Relaxed structures from a DFT study of interstitial O in amorphous In-Ga-Zn oxide (In:Ga:Zn = 3:2:1)

They can include metastable forms and reference structures, such as a clean host or a free molecule. Learned potentials proposed many of the starting structures, and made any amorphous part.

A periodic cell (Ga24In36O103Zn12, charge -2), relaxed in r2SCAN:
175
Lattice="13.0718 0 0 0 13.0718 0 0 0 13.0718" pbc="T T T"
In 1.231 6.552 0.01
O 9.011 1.527 0.234
O 3.676 2.951 0.185
O 9.457 6.607 0.294
O 11.011 3.851 0.408
O 2.212 10.68 0.392
In 2.424 12.798 0.362
In 12.634 2.615 0.468
Ga 11.062 5.682 0.508
Ga 5.829 9.015 0.466
Zn 9.646 8.492 0.602
O 7.725 9.209 0.645
O 4.541 0.303 0.698
Zn 9.187 3.378 0.814
O 6.529 5.965 0.805
Ga 5.092 2.097 1.039
Ga 2.351 3.743 1.236
Ga 1.056 9.479 1.2
O 11.722 0.875 1.261
O 2.962 5.567 1.289
Ga 5.505 11.987 1.479
O 7.294 12.352 1.486
O 12.601 10.535 1.619
O 0.989 7.709 1.718
O 0.575 3.254 2.207
O 11.535 5.987 2.243
O 1.874 0.272 2.276
O 5.56 8.857 2.275
O 5.794 2.968 2.444
O 9.777 8.998 2.525
O 8.721 3.947 2.601
O 4.296 11.294 2.624
In 7.058 5.18 2.673
O 2.99 3.39 3.004
In 7.599 8.977 3.026
O 1.962 9.838 3.009
Ga 11.44 0.639 3.083
O 10.302 12.277 3.077
Ga 3.942 9.366 3.166
In 11.234 10.366 3.217
Zn 8.304 12.675 3.156
O 8.233 6.875 3.382
In 1.258 11.754 3.434
In 12.55 4.605 3.475
In 3.34 5.631 3.499
O 11.114 2.414 3.604
In 1.47 1.939 3.735
In 10.43 7.153 3.655
O 3.245 7.699 3.678
O 5.416 5.369 3.823
In 1.097 7.922 3.845
O 7.618 10.988 3.865
Ga 9.342 2.873 3.951
O 12.99 0.505 4.125
O 5.743 0.643 4.14
O 8.419 1.315 4.123
In 4.614 2.523 4.134
O 1.179 5.8 4.099
O 12.089 8.537 4.091
In 4.494 12.135 4.545
O 12.667 11.128 4.616
O 11.313 5.581 4.832
O 3.072 1.261 4.906
O 4.442 9.994 4.87
O 0.323 3.298 5.107
O 7.295 8.786 5.153
O 2.4 11.656 5.265
O 3.405 4.755 5.483
Zn 7.995 7.024 5.486
Ga 7.865 10.55 5.635
In 7.042 1.304 5.687
O 9.792 3.339 5.69
O 9.826 7.508 5.83
In 11.645 2.373 5.866
In 5.436 5.242 5.94
Zn 12.566 9.537 5.867
Zn 2.74 9.791 5.928
Ga 12.674 12.55 5.94
O 1.259 8.583 6.042
O 11.038 0.372 6.126
O 5.457 2.941 6.053
In 1.434 4.902 6.068
O 7.492 5.314 6.077
Zn 5.562 9.023 6.079
O 9.623 10.439 6.192
O 5.064 7.239 6.367
O 7.73 12.441 6.421
Ga 11.29 6.407 6.476
O 4.836 12.571 6.618
In 2.749 0.077 6.723
O 0.738 0.712 6.792
In 8.745 4.209 7.25
O 12.963 5.729 7.192
O 11.863 8.174 7.188
O 12.46 11.122 7.152
In 9.792 12.231 7.245
O 6.704 10.233 7.333
O 7.9 2.245 7.414
O 3.808 9.272 7.525
In 9.918 8.847 7.599
Ga 6.223 11.992 7.607
In 4.149 3.275 7.844
O 2.088 3.981 7.859
O 10.326 5.538 7.882
Ga 4.133 7.324 7.913
O 11.986 2.673 7.962
O 4.819 5.306 8.136
In 0.625 7.824 8.116
O 3.101 1.499 8.221
In 0.98 2.231 8.303
O 8.137 8.026 8.348
O 2.452 6.857 8.44
O 2.734 11.951 8.61
Ga 3.634 10.392 8.946
O 10.327 10.578 8.909
O 9.438 0.211 8.984
Ga 7.051 1.759 8.957
In 11.961 4.765 9.015
Ga 12.176 11.036 8.96
O 6.682 13.028 9.02
O 5.71 2.971 9.246
O 8.068 4.832 9.243
In 6.748 9.199 9.337
In 10.931 1.509 9.52
Zn 9.008 6.672 9.508
O 5.21 7.678 9.472
O 12.248 12.816 9.516
In 6.164 5.708 9.71
O 0.039 9.586 9.672
O 5.312 10.784 9.684
Ga 2.981 0.316 9.811
In 1.958 5.296 9.787
O 0.068 6.502 9.759
O 10.469 7.86 9.851
O 10.499 3.523 10.009
Zn 8.234 12.187 10
O 1.33 1.183 10.139
O 0.411 3.697 10.055
O 2.852 9.37 10.224
O 8.101 2.076 10.495
O 2.978 3.524 10.465
Ga 8.82 3.79 10.61
Zn 9.77 9.54 10.583
O 4.527 0.89 10.652
O 8.016 10.34 10.709
Zn 3.773 7.909 10.937
O 7.571 6.87 10.963
In 12.197 7.956 11.088
Ga 0.005 0.25 11.171
In 4.809 2.912 11.206
In 5.14 12.115 11.349
Ga 1.531 2.83 11.373
O 5.402 4.91 11.428
In 1.541 10.366 11.415
O 2.893 12.154 11.381
O 11.522 1.268 11.632
O 2.725 6.342 11.565
O 7.234 12.716 11.679
O 0.001 11.689 11.947
Ga 7.614 1.37 12.164
O 8.429 4.303 12.292
O 10.772 9.232 12.264
O 12.316 6.32 12.439
O 0.723 8.665 12.369
O 1.062 1.345 12.582
Ga 7.855 6.046 12.574
O 4.806 7.914 12.575
O 6.219 2.342 12.676
O 1.132 4.034 12.829
O 9.99 11.849 12.774
In 8.001 11.171 12.934
Ga 10.494 0.501 13.022
In 4.545 5.868 13.007
O 5.616 10.82 12.992
Zn 11.681 10.81 12.987

A periodic cell (Ga24In36O103Zn12, charge -2), relaxed in HSE06:
175
Lattice="13.0718 0 0 0 13.0718 0 0 0 13.0718" pbc="T T T"
In 1.246 6.592 0
O 8.991 1.533 0.214
O 3.599 2.845 0.176
O 9.469 6.605 0.296
In 2.391 12.815 0.35
O 11.013 3.86 0.426
O 2.181 10.71 0.391
In 12.625 2.614 0.49
Ga 11.079 5.689 0.515
Ga 5.867 9.001 0.464
Zn 9.652 8.495 0.615
O 7.748 9.231 0.639
O 4.522 0.226 0.65
Zn 9.184 3.38 0.815
O 6.552 5.958 0.804
Ga 5.032 2.023 1.018
Ga 2.347 3.736 1.223
Ga 1.047 9.499 1.201
O 11.686 0.888 1.253
O 2.984 5.549 1.256
Ga 5.492 11.938 1.457
O 7.278 12.304 1.502
O 12.575 10.513 1.581
O 1.004 7.727 1.705
O 0.54 3.268 2.221
O 1.88 0.28 2.278
O 11.524 6.009 2.252
O 5.604 8.852 2.273
O 5.709 2.817 2.452
O 9.784 9.03 2.549
O 8.665 3.935 2.603
In 7.107 5.285 2.695
O 4.334 11.258 2.653
O 2.957 3.42 3.001
O 1.976 9.842 3.004
Ga 11.435 0.635 3.078
In 7.618 9.024 3.055
O 10.309 12.266 3.098
Ga 3.963 9.333 3.152
In 11.279 10.383 3.205
Zn 8.302 12.663 3.168
O 8.264 6.924 3.396
In 12.559 4.651 3.476
In 3.348 5.607 3.485
In 1.345 11.772 3.466
O 11.067 2.387 3.611
O 3.254 7.67 3.605
In 1.435 1.97 3.737
In 10.457 7.195 3.671
O 5.433 5.323 3.798
In 1.123 7.927 3.831
Ga 9.306 2.863 3.946
O 7.563 11.011 3.922
O 12.982 0.528 4.12
O 8.377 1.313 4.133
In 4.577 2.481 4.144
O 1.18 5.816 4.095
O 12.115 8.562 4.08
O 5.704 0.615 4.251
O 12.726 11.152 4.595
In 4.624 12.005 4.593
O 11.317 5.611 4.826
O 4.463 9.909 4.87
O 2.995 1.375 4.961
O 0.279 3.325 5.102
O 7.315 8.799 5.169
O 2.499 11.661 5.249
O 3.395 4.817 5.479
Zn 8.025 7.045 5.513
In 7.04 1.301 5.714
O 9.765 3.344 5.68
Ga 7.864 10.56 5.682
In 11.612 2.384 5.848
O 9.851 7.528 5.841
In 5.432 5.236 5.922
Zn 12.603 9.544 5.858
Zn 2.765 9.779 5.945
Ga 12.677 12.562 5.932
O 1.28 8.577 6.024
O 11.044 0.379 6.142
O 5.426 2.961 6.053
In 1.431 4.894 6.056
O 7.482 5.341 6.089
Zn 5.588 8.985 6.113
O 9.616 10.452 6.225
O 5.051 7.216 6.376
Ga 11.303 6.411 6.479
O 7.729 12.448 6.465
In 2.779 0.097 6.697
O 4.827 12.5 6.654
O 0.762 0.682 6.796
O 12.46 11.121 7.128
In 8.735 4.227 7.239
O 12.979 5.733 7.185
O 11.884 8.172 7.183
O 6.706 10.235 7.343
In 9.802 12.238 7.256
O 7.865 2.278 7.415
O 3.816 9.26 7.548
In 9.953 8.86 7.611
Ga 6.218 11.986 7.66
In 4.139 3.285 7.836
O 2.086 3.972 7.843
O 12.003 2.658 7.939
O 10.341 5.514 7.86
Ga 4.14 7.3 7.931
O 4.822 5.308 8.149
In 0.625 7.807 8.119
O 3.106 1.502 8.211
In 0.991 2.218 8.281
O 8.164 8.068 8.363
O 2.455 6.871 8.484
O 2.736 11.956 8.601
Ga 3.644 10.408 8.945
O 10.367 10.574 8.91
Ga 12.21 11.03 8.94
O 9.458 0.209 8.986
Ga 7.026 1.791 8.96
In 11.966 4.747 8.991
O 6.692 13.064 9.024
O 8.069 4.837 9.238
O 5.676 2.983 9.256
In 6.752 9.213 9.336
In 10.952 1.5 9.493
Zn 8.992 6.695 9.52
O 5.236 7.677 9.475
O 12.268 12.817 9.483
O 0.07 9.568 9.636
In 6.156 5.684 9.728
O 5.331 10.825 9.657
Ga 2.97 0.315 9.797
In 1.94 5.295 9.797
O 0.053 6.487 9.752
O 10.48 7.854 9.853
O 10.498 3.505 9.973
O 0.407 3.701 10.037
Zn 8.223 12.22 10.013
O 1.326 1.195 10.13
O 2.911 9.418 10.272
O 8.074 2.09 10.494
O 2.952 3.539 10.483
O 4.513 0.884 10.64
Ga 8.83 3.784 10.592
Zn 9.78 9.548 10.572
O 8.02 10.352 10.692
Zn 3.785 7.909 10.936
O 7.563 6.843 10.97
In 12.2 7.948 11.082
Ga 13.065 0.245 11.151
In 4.771 2.903 11.206
Ga 1.505 2.823 11.369
O 5.374 4.898 11.438
In 1.545 10.369 11.416
In 5.112 12.121 11.362
O 2.876 12.168 11.38
O 11.497 1.243 11.599
O 2.716 6.355 11.564
O 7.212 12.725 11.693
O 13.053 11.668 11.887
Ga 7.584 1.387 12.157
O 8.445 4.298 12.274
O 10.769 9.22 12.254
O 0.72 8.674 12.35
O 12.337 6.334 12.456
O 1.013 1.323 12.568
Ga 7.878 6.032 12.574
O 4.826 7.911 12.584
O 6.169 2.323 12.67
O 1.109 4 12.836
O 9.975 11.858 12.774
In 7.997 11.184 12.925
Ga 10.475 0.511 13
In 4.567 5.887 13.01
O 5.618 10.793 12.972
Zn 11.67 10.808 12.95
